Relaxed structures: P63/mmc Ru2B3(10-10) on Fm-3m Au(110)

3 cells of Ru2B3(10-10) on 9 of Au(110), with [1-210] along [1-1-4]; the film is strained by +0.0% and −3.3% in the plane and +1.0% along its normal. The learned potential PET-MAD placed the film on the substrate, for up to three pairs of terminations. DFT then relaxed up to 6 Å on each side of the interface, with the rest of the substrate held and the rest of the film rigid, and the same atoms of each slab alone.

The interface (72 Au, 90 B and 60 Ru atoms), relaxed in r2SCAN+rVV10:
222
Lattice="2.9074 8.2232 0 -11.6294 4.1116 0 0 0 36" pbc="T T F"
Au -4.355 2.052 6.51
Au -1.447 2.052 6.51
Au -10.17 6.164 6.51
Au -7.262 6.164 6.51
Au -4.355 6.164 6.51
Au -1.447 6.164 6.51
Au 1.46 6.164 6.51
Au -7.262 10.275 6.51
Au -4.355 10.275 6.51
Au -8.717 4.108 7.768
Au -5.81 4.108 7.768
Au -2.903 4.108 7.768
Au 0.005 4.108 7.768
Au -8.717 8.22 7.768
Au -5.81 8.22 7.768
Au -2.903 8.22 7.768
Au 0.005 8.22 7.768
Au -8.717 12.331 7.768
Au -4.357 2.054 9.352
Au -1.45 2.054 9.352
Au -10.172 6.166 9.352
Au -7.264 6.166 9.352
Au -4.357 6.166 9.352
Au -1.45 6.166 9.352
Au 1.458 6.166 9.352
Au -7.264 10.278 9.352
Au -4.357 10.278 9.352
Au 0.002 0.001 10.767
Au -8.72 4.112 10.767
Au -5.813 4.112 10.767
Au -2.906 4.112 10.767
Au 0.001 4.112 10.767
Au -8.72 8.224 10.767
Au -5.813 8.224 10.767
Au -2.906 8.224 10.767
Au 0.001 8.224 10.767
Au -1.457 2.06 12.15
Au -4.413 2.076 12.234
Au -10.14 6.158 12.226
Au -4.424 6.199 12.246
Au -1.494 6.183 12.241
Au 1.472 6.154 12.235
Au -7.221 10.269 12.239
Au -7.268 6.144 12.273
Au -4.372 10.324 12.277
Au -2.985 4.169 13.595
Au -0.014 4.157 13.613
Au -0.03 8.191 13.591
Au -8.682 12.293 13.596
Au -8.717 8.228 13.683
Au -2.94 8.241 13.69
Au -8.703 4.125 13.834
Au -5.861 4.144 13.835
Au -5.83 8.253 13.773
Au -1.5 2.059 14.89
Au -4.417 2.071 15.142
Au -10.194 6.19 15.112
Au -1.452 6.187 15.219
Au 1.406 6.162 15.191
Au -4.42 6.28 15.223
Au -7.268 10.238 15.218
Au -7.234 6.25 15.316
Au -4.437 10.27 15.317
Au -0.275 3.904 16.419
Au -11.566 4.129 16.384
Au -3.053 4.157 16.375
Au 0.18 8.394 16.383
Au -8.9 8.244 16.538
Au -2.801 8.233 16.557
Au -5.85 3.979 16.777
Au -8.769 4.354 16.773
Au -5.851 8.293 16.844
B -7.308 4.202 18.438
B -6.33 6.926 18.522
B -5.367 9.691 18.513
Ru -0.175 1.706 18.595
Ru -2.796 2.583 18.607
B -4.759 3.292 18.574
B -9.842 5.105 18.571
Ru -1.835 5.334 18.597
Ru 1.757 7.178 18.616
B -2.842 8.783 18.649
Ru 0.822 4.438 18.677
B -3.781 6.015 18.686
B -8.851 7.84 18.651
Ru -0.886 8.076 18.692
B -7.922 10.613 18.686
B -1.96 0.785 19.358
B -4.55 1.692 19.371
Ru -6.547 2.391 19.395
Ru -9.049 3.283 19.385
B -1.01 3.512 19.353
B -11.046 4.019 19.38
B -3.561 4.384 19.377
Ru -5.559 5.114 19.384
Ru -8.059 6.009 19.401
B -0.039 6.248 19.364
B -10.055 6.708 19.368
B -2.6 7.137 19.407
Ru -4.598 7.852 19.418
Ru -7.097 8.773 19.416
B -9.095 9.485 19.404
Ru -0.694 0.333 21.105
Ru -3.254 1.231 21.102
B -5.259 1.939 21.085
B -7.778 2.829 21.107
Ru 0.278 3.06 21.1
B -10.322 3.734 21.087
Ru -2.282 3.959 21.103
B -4.284 4.668 21.087
B -6.825 5.572 21.108
Ru 1.247 5.812 21.116
B -9.347 6.462 21.086
Ru -1.317 6.697 21.117
B -3.318 7.409 21.104
B -5.849 8.313 21.121
B -8.38 9.215 21.102
B -1.487 2.147 21.944
B -4.032 3.043 21.945
B -0.517 4.879 21.943
B -10.573 5.36 21.945
B -3.064 5.775 21.948
B 0.449 7.633 21.943
B -9.607 8.097 21.944
B -2.092 8.528 21.944
B -8.635 10.85 21.948
Ru -6.029 3.751 21.962
Ru -8.577 4.65 21.962
Ru -5.063 6.484 21.958
Ru -7.608 7.394 21.962
Ru -4.09 9.231 21.962
Ru -6.635 10.141 21.957
Ru -0.209 1.688 23.64
Ru -2.767 2.602 23.639
B -4.757 3.295 23.636
B -7.303 4.203 23.638
Ru 0.76 4.429 23.64
B -9.848 5.103 23.635
Ru -1.798 5.344 23.639
B -3.788 6.036 23.636
B -6.333 6.944 23.638
Ru 1.729 7.17 23.64
B -8.879 7.844 23.635
Ru -0.829 8.085 23.639
B -2.818 8.777 23.636
B -5.364 9.685 23.638
B -7.91 10.585 23.635
B -1.973 0.775 24.489
B -4.518 1.678 24.49
Ru -6.508 2.374 24.488
Ru -9.066 3.286 24.486
B -1.004 3.516 24.489
B -11.056 3.977 24.489
B -3.549 4.419 24.49
Ru -5.539 5.115 24.488
Ru -8.097 6.027 24.486
B -0.034 6.257 24.489
B -10.087 6.718 24.489
B -2.58 7.16 24.49
Ru -4.57 7.856 24.488
Ru -7.128 8.768 24.486
B -9.118 9.46 24.489
Ru -0.695 0.32 26.156
Ru -3.25 1.227 26.155
B -5.244 1.933 26.185
B -7.787 2.834 26.183
Ru 0.274 3.061 26.156
B -10.329 3.73 26.183
Ru -2.281 3.968 26.155
B -4.274 4.674 26.185
B -6.818 5.575 26.183
Ru 1.243 5.802 26.156
B -9.36 6.471 26.183
Ru -1.312 6.709 26.155
B -3.305 7.415 26.185
B -5.849 8.316 26.183
B -8.39 9.212 26.183
B -1.488 2.144 26.988
B -4.035 3.047 27.03
Ru -6.028 3.751 27.027
Ru -8.576 4.653 27.026
B -0.519 4.885 26.988
B -10.569 5.355 27.03
B -3.066 5.788 27.03
Ru -5.059 6.492 27.027
Ru -7.606 7.394 27.026
B 0.45 7.626 26.988
B -9.599 8.097 27.03
B -2.097 8.53 27.03
Ru -4.09 9.233 27.027
Ru -6.637 10.135 27.026
B -8.63 10.838 27.03
Ru -0.227 1.698 28.707
Ru -2.745 2.594 28.707
Ru 0.742 4.439 28.707
Ru -1.776 5.335 28.707
Ru 1.711 7.18 28.707
Ru -0.807 8.076 28.707
B -4.721 3.294 28.784
B -9.878 5.114 28.78
B -3.752 6.035 28.784
B -8.909 7.855 28.78
B -2.783 8.776 28.784
B -7.94 10.596 28.78
B -7.301 4.205 28.859
B -6.332 6.946 28.859
B -5.362 9.687 28.859
B -1.972 0.776 29.461
B -4.513 1.679 29.466
Ru -6.473 2.368 29.464
Ru -9.096 3.296 29.463
B -1.003 3.517 29.461
B -11.055 3.987 29.464
B -3.544 4.42 29.466
Ru -5.503 5.109 29.464
Ru -8.127 6.037 29.463
B -0.034 6.258 29.461
B -10.086 6.728 29.464
B -2.575 7.161 29.466
Ru -4.534 7.85 29.464
Ru -7.158 8.778 29.463
B -9.117 9.47 29.464

The strained slab of P63/mmc Ru2B3(10-10) alone (90 B and 60 Ru atoms), relaxed in r2SCAN+rVV10:
150
Lattice="2.9074 8.2232 0 -11.6294 4.1116 0 0 0 24" pbc="T T F"
Ru -0.18 1.694 6.612
Ru -2.8 2.62 6.612
B -4.761 3.313 6.59
B -7.305 4.213 6.612
Ru 0.789 4.435 6.612
B -9.85 5.112 6.59
Ru -1.831 5.362 6.612
B -3.791 6.054 6.59
B -6.336 6.954 6.612
Ru 1.758 7.176 6.612
B -8.88 7.853 6.59
Ru -0.862 8.103 6.612
B -2.822 8.795 6.59
B -5.367 9.695 6.612
B -7.911 10.594 6.59
B -1.975 0.787 7.262
B -4.554 1.699 7.278
B -1.006 3.528 7.262
B -11.025 3.986 7.278
B -3.585 4.44 7.278
B -0.036 6.269 7.262
B -10.056 6.727 7.278
B -2.616 7.181 7.278
B -9.087 9.468 7.278
Ru -6.537 2.399 7.359
Ru -9.042 3.285 7.359
Ru -5.568 5.14 7.359
Ru -8.073 6.026 7.359
Ru -4.599 7.881 7.359
Ru -7.104 8.767 7.359
Ru -0.696 0.333 9.044
Ru -3.254 1.239 9.043
B -5.248 1.943 9.03
Ru 0.273 3.074 9.044
B -10.332 3.74 9.029
Ru -2.285 3.98 9.043
B -4.279 4.684 9.03
Ru 1.242 5.815 9.044
B -9.363 6.481 9.029
Ru -1.316 6.721 9.043
B -3.31 7.425 9.03
B -8.394 9.222 9.029
B -7.79 2.841 9.075
B -6.821 5.582 9.075
B -5.851 8.323 9.075
B -1.49 2.157 9.874
B -4.031 3.055 9.88
Ru -6.029 3.76 9.902
Ru -8.582 4.664 9.901
B -0.521 4.898 9.874
B -10.58 5.369 9.88
B -3.062 5.796 9.88
Ru -5.06 6.501 9.902
Ru -7.613 7.405 9.901
B 0.448 7.639 9.874
B -9.611 8.11 9.88
B -2.092 8.537 9.88
Ru -4.091 9.242 9.902
Ru -6.644 10.146 9.901
B -8.642 10.851 9.88
Ru -0.212 1.698 11.577
Ru -2.77 2.613 11.576
B -4.76 3.305 11.574
B -7.305 4.214 11.576
Ru 0.757 4.439 11.577
B -9.851 5.114 11.572
Ru -1.801 5.354 11.576
B -3.791 6.046 11.574
B -6.336 6.955 11.576
Ru 1.726 7.181 11.577
B -8.882 7.855 11.572
Ru -0.832 8.095 11.576
B -2.821 8.787 11.574
B -5.367 9.696 11.576
B -7.913 10.596 11.572
B -1.976 0.786 12.426
B -4.521 1.689 12.427
Ru -6.511 2.385 12.425
Ru -9.069 3.297 12.424
B -1.007 3.527 12.426
B -11.059 3.988 12.427
B -3.552 4.43 12.427
Ru -5.542 5.126 12.425
Ru -8.1 6.038 12.424
B -0.037 6.268 12.426
B -10.09 6.729 12.427
B -2.583 7.171 12.427
Ru -4.573 7.867 12.425
Ru -7.131 8.779 12.424
B -9.121 9.47 12.427
Ru -0.698 0.331 14.093
Ru -3.253 1.238 14.093
B -5.247 1.944 14.122
B -7.79 2.845 14.12
Ru 0.271 3.072 14.093
B -10.332 3.741 14.12
Ru -2.284 3.979 14.093
B -4.277 4.685 14.122
B -6.821 5.586 14.12
Ru 1.24 5.813 14.093
B -9.363 6.482 14.12
Ru -1.315 6.72 14.093
B -3.308 7.426 14.122
B -5.852 8.327 14.12
B -8.393 9.223 14.12
B -1.491 2.155 14.925
B -0.522 4.896 14.925
B 0.447 7.637 14.925
B -4.038 3.058 14.967
Ru -6.031 3.762 14.965
Ru -8.579 4.663 14.963
B -10.572 5.366 14.967
B -3.069 5.799 14.967
Ru -5.062 6.503 14.965
Ru -7.609 7.405 14.963
B -9.602 8.107 14.967
B -2.1 8.54 14.967
Ru -4.093 9.244 14.965
Ru -6.64 10.146 14.963
B -8.633 10.848 14.967
Ru -0.23 1.709 16.645
Ru -2.748 2.604 16.644
Ru 0.739 4.45 16.645
Ru -1.779 5.345 16.644
Ru 1.708 7.191 16.645
Ru -0.81 8.086 16.644
B -4.724 3.305 16.721
B -9.881 5.124 16.717
B -3.755 6.046 16.721
B -8.912 7.865 16.717
B -2.786 8.787 16.721
B -7.943 10.606 16.717
B -7.304 4.215 16.796
B -6.335 6.957 16.796
B -5.365 9.698 16.796
B -1.975 0.787 17.398
B -4.516 1.689 17.404
Ru -6.476 2.379 17.402
Ru -9.099 3.306 17.4
B -1.006 3.528 17.398
B -11.058 3.998 17.401
B -3.547 4.431 17.404
Ru -5.506 5.12 17.402
Ru -8.13 6.048 17.4
B -0.037 6.269 17.398
B -10.089 6.739 17.401
B -2.578 7.172 17.404
Ru -4.537 7.861 17.402
Ru -7.161 8.789 17.4
B -9.12 9.48 17.401
